Relaxed surfaces of Sr2FeAlO6 (Fm-3m)

Miller indices refer to the conventional cell with roughly a = 7.5 Å. A slab's termination, or an adsorbate's site, needn't be the most stable one. Unless it was free, the lattice is the bulk crystal's, which may come from another functional.

A (210) slab (6 Al, 6 Fe, 36 O and 12 Sr atoms), relaxed in r2SCAN:
60
Lattice="7.5419 0 0 3.7709 8.4321 0 0 0 25.5417" pbc="T T F"
O 2.382 5.295 7.48
O 8.713 4.478 7.664
Sr 9.517 7.816 7.839
O 5.743 4.781 8.217
O 3.888 0.925 8.639
O 7.402 0.999 8.582
Fe 3.954 5.171 8.63
Al 7.38 5.156 8.702
Sr 1.828 2.384 9.231
O 7.726 6.769 9.237
O 3.728 6.809 9.394
Sr 5.687 2.504 9.493
Al 0.066 0.056 10.119
O 3.654 4.091 10.115
O 1.961 0.007 10.231
Fe 3.779 0.065 10.187
O 7.62 4.186 10.17
O 5.623 0.001 10.314
O 3.767 1.632 11.116
O 7.576 1.72 11.116
Sr 9.422 5.944 11.128
Sr 5.685 5.981 11.173
O 5.692 3.415 11.848
O 1.844 3.372 11.94
Al 3.757 3.371 11.899
O 7.523 7.519 11.913
Fe 7.569 3.335 11.95
O 3.831 7.583 11.956
O 3.784 5.097 12.735
Sr 1.92 0.846 12.767
Sr 5.638 0.837 12.764
O 7.545 5.018 12.795
O 7.498 2.532 13.575
O 3.806 2.596 13.618
Al 7.572 6.744 13.632
O 9.484 6.743 13.59
Fe 3.76 6.78 13.58
O 5.636 6.7 13.683
O 3.79 0.051 14.415
Sr 5.643 4.134 14.357
Sr 1.907 4.171 14.402
O 11.295 8.395 14.415
O 1.935 1.682 15.216
Fe 3.779 1.618 15.344
O 5.597 1.675 15.3
Al 7.491 1.627 15.411
O 3.709 5.929 15.36
O 7.675 6.023 15.416
Sr 5.641 7.61 16.038
O 7.601 3.306 16.137
O 3.603 3.346 16.294
Sr 9.5 7.732 16.299
Al 3.948 4.959 16.829
O 7.698 0.684 16.948
O 3.67 0.758 16.892
Fe 7.375 4.944 16.901
O 5.585 5.333 17.314
Sr 1.812 2.299 17.692
O 2.615 5.637 17.865
O 8.946 4.822 18.053

A (210) slab with H added as an adsorbate (6 Al, 6 Fe, 1 H, 36 O and 12 Sr atoms, net moment 1 μB), relaxed in r2SCAN with the first 32 atoms held:
61
Lattice="7.5419 0 0 3.7709 8.4321 0 0 0 25.5417" pbc="T T F"
O 2.382 5.295 6.23
O 8.713 4.478 6.414
Sr 9.517 7.816 6.589
O 5.743 4.781 6.967
O 7.402 0.999 7.332
O 3.888 0.925 7.389
Fe 3.954 5.171 7.38
Al 7.38 5.156 7.452
Sr 1.828 2.384 7.981
O 7.726 6.769 7.987
O 3.728 6.809 8.144
Sr 5.687 2.504 8.243
Al 0.066 0.056 8.869
Fe 3.779 0.065 8.937
O 3.654 4.091 8.865
O 7.62 4.186 8.92
O 1.961 0.007 8.981
O 5.623 0.001 9.064
O 3.767 1.632 9.866
O 7.576 1.72 9.866
Sr 9.422 5.944 9.878
Sr 5.685 5.981 9.923
Al 3.757 3.371 10.649
O 5.692 3.415 10.598
Fe 7.569 3.335 10.7
O 1.844 3.372 10.69
O 7.523 7.519 10.663
O 3.831 7.583 10.706
Sr 1.92 0.846 11.517
Sr 5.638 0.837 11.514
O 7.545 5.018 11.545
O 3.784 5.097 11.485
O 7.497 2.521 12.319
O 9.474 6.734 12.349
Fe 3.759 6.78 12.335
O 3.807 2.592 12.363
O 5.642 6.713 12.434
Al 7.569 6.748 12.393
Sr 5.634 4.145 13.088
Sr 1.924 4.184 13.14
O 3.817 0.038 13.198
O 11.286 8.399 13.162
O 1.944 1.675 13.953
Fe 3.773 1.637 14.116
Al 7.5 1.632 14.125
O 5.604 1.721 14.067
O 3.725 5.933 14.071
O 7.635 5.978 14.231
O 7.692 3.359 14.793
Sr 5.649 7.63 14.806
O 3.569 3.373 15.054
Sr 9.506 7.751 15.071
Al 3.942 4.996 15.57
O 7.691 0.729 15.678
O 3.668 0.79 15.655
Fe 7.295 4.845 15.664
O 5.59 5.363 16.003
Sr 1.722 2.342 16.492
O 2.771 5.764 16.611
H 9.53 5.337 17.008
O 8.019 4.457 17.141

A (210) slab (6 Al, 6 Fe, 36 O and 12 Sr atoms, net moment 2 μB), relaxed in r2SCAN with the first 32 atoms held:
60
Lattice="7.5419 0 0 3.7709 8.4321 0 0 0 25.5417" pbc="T T F"
O 2.382 5.295 6.23
O 8.713 4.478 6.414
Sr 9.517 7.816 6.589
O 5.743 4.781 6.967
O 7.402 0.999 7.332
O 3.888 0.925 7.389
Fe 3.954 5.171 7.38
Al 7.38 5.156 7.452
Sr 1.828 2.384 7.981
O 7.726 6.769 7.987
O 3.728 6.809 8.144
Sr 5.687 2.504 8.243
Al 0.066 0.056 8.869
Fe 3.779 0.065 8.937
O 3.654 4.091 8.865
O 7.62 4.186 8.92
O 1.961 0.007 8.981
O 5.623 0.001 9.064
O 3.767 1.632 9.866
O 7.576 1.72 9.866
Sr 9.422 5.944 9.878
Sr 5.685 5.981 9.923
Al 3.757 3.371 10.649
O 5.692 3.415 10.598
Fe 7.569 3.335 10.7
O 1.844 3.372 10.69
O 7.523 7.519 10.663
O 3.831 7.583 10.706
Sr 1.92 0.846 11.517
Sr 5.638 0.837 11.514
O 7.545 5.018 11.545
O 3.784 5.097 11.485
O 7.496 2.525 12.329
O 9.476 6.737 12.335
Fe 3.755 6.78 12.336
O 3.81 2.587 12.358
O 5.642 6.71 12.437
Al 7.571 6.753 12.391
Sr 5.627 4.144 13.089
Sr 1.921 4.182 13.13
O 3.802 0.045 13.189
O 11.288 8.396 13.173
O 1.935 1.688 13.959
Fe 3.781 1.628 14.105
Al 7.5 1.619 14.134
O 5.607 1.704 14.069
O 3.71 5.931 14.064
O 7.653 6.006 14.21
O 7.66 3.371 14.821
Sr 5.641 7.637 14.803
O 3.596 3.36 15.015
Sr 9.517 7.725 15.155
Fe 7.324 4.88 15.645
Al 3.923 4.98 15.562
O 7.705 0.747 15.702
O 3.667 0.788 15.653
O 5.6 5.324 15.956
Sr 1.787 2.383 16.476
O 2.761 5.7 16.64
O 8.236 4.633 17.011

A (210) slab (6 Al, 6 Fe, 36 O and 12 Sr atoms), relaxed in HSE06+D4 with the first 32 atoms held:
60
Lattice="7.5419 0 0 3.7709 8.4321 0 0 0 25.5417" pbc="T T F"
O 2.382 5.295 6.23
O 8.713 4.478 6.414
Sr 9.517 7.816 6.589
O 5.743 4.781 6.967
O 7.402 0.999 7.332
O 3.888 0.925 7.389
Fe 3.954 5.171 7.38
Al 7.38 5.156 7.452
Sr 1.828 2.384 7.981
O 7.726 6.769 7.987
O 3.728 6.809 8.144
Sr 5.687 2.504 8.243
Al 0.066 0.056 8.869
Fe 3.779 0.065 8.937
O 3.654 4.091 8.865
O 7.62 4.186 8.92
O 1.961 0.007 8.981
O 5.623 0.001 9.064
O 3.767 1.632 9.866
O 7.576 1.72 9.866
Sr 9.422 5.944 9.878
Sr 5.685 5.981 9.923
Al 3.757 3.371 10.649
O 5.692 3.415 10.598
Fe 7.569 3.335 10.7
O 1.844 3.372 10.69
O 7.523 7.519 10.663
O 3.831 7.583 10.706
Sr 1.92 0.846 11.517
Sr 5.638 0.837 11.514
O 7.545 5.018 11.545
O 3.784 5.097 11.485
O 7.499 2.542 12.288
Fe 3.761 6.781 12.31
O 9.499 6.752 12.317
O 3.807 2.599 12.353
O 5.624 6.703 12.413
Al 7.573 6.743 12.363
O 3.786 0.071 13.141
Sr 5.639 4.132 13.072
Sr 1.909 4.172 13.122
O 3.759 8.393 13.133
O 1.95 1.687 13.936
O 5.597 1.673 14.008
Fe 3.78 1.628 14.056
O 3.709 5.941 14.069
O 7.681 6.045 14.143
Al 7.471 1.628 14.154
Sr 5.635 7.622 14.749
O 7.603 3.312 14.835
O 3.607 3.347 14.999
Sr 9.508 7.739 15.006
Al 3.943 4.962 15.527
O 3.673 0.769 15.591
Fe 7.368 4.943 15.601
O 7.702 0.687 15.67
O 5.581 5.333 16.004
Sr 1.81 2.302 16.385
O 2.582 5.627 16.534
O 8.947 4.813 16.752

A (210) slab with H added as an adsorbate (6 Al, 6 Fe, 1 H, 36 O and 12 Sr atoms, net moment 1 μB), relaxed in HSE06+D4 with the first 32 atoms held:
61
Lattice="7.5419 0 0 3.7709 8.4321 0 0 0 25.5417" pbc="T T F"
O 2.382 5.295 6.23
O 8.713 4.478 6.414
Sr 9.517 7.816 6.589
O 5.743 4.781 6.967
O 7.402 0.999 7.332
O 3.888 0.925 7.389
Fe 3.954 5.171 7.38
Al 7.38 5.156 7.452
Sr 1.828 2.384 7.981
O 7.726 6.769 7.987
O 3.728 6.809 8.144
Sr 5.687 2.504 8.243
Al 0.066 0.056 8.869
Fe 3.779 0.065 8.937
O 3.654 4.091 8.865
O 7.62 4.186 8.92
O 1.961 0.007 8.981
O 5.623 0.001 9.064
O 3.767 1.632 9.866
O 7.576 1.72 9.866
Sr 9.422 5.944 9.878
Sr 5.685 5.981 9.923
Al 3.757 3.371 10.649
O 5.692 3.415 10.598
Fe 7.569 3.335 10.7
O 1.844 3.372 10.69
O 7.523 7.519 10.663
O 3.831 7.583 10.706
Sr 1.92 0.846 11.517
Sr 5.638 0.837 11.514
O 7.545 5.018 11.545
O 3.784 5.097 11.485
O 7.497 2.531 12.285
O 3.808 2.596 12.349
O 9.49 6.743 12.321
Fe 3.758 6.782 12.313
O 5.629 6.714 12.416
Al 7.57 6.745 12.374
Sr 5.629 4.145 13.052
Sr 1.927 4.186 13.109
O 11.29 8.397 13.13
O 3.815 0.058 13.175
O 1.957 1.677 13.925
O 5.603 1.722 14.028
O 3.715 5.943 14.031
Fe 3.775 1.644 14.078
Al 7.483 1.631 14.11
O 7.647 5.995 14.199
O 7.693 3.364 14.743
Sr 5.645 7.637 14.765
O 3.568 3.375 15.012
Sr 9.518 7.759 15.033
Al 3.943 4.999 15.519
O 7.697 0.73 15.646
O 3.673 0.799 15.605
Fe 7.296 4.845 15.608
O 5.591 5.357 15.934
Sr 1.72 2.333 16.428
O 2.779 5.775 16.56
H 9.55 5.334 16.954
O 8.025 4.459 17.068
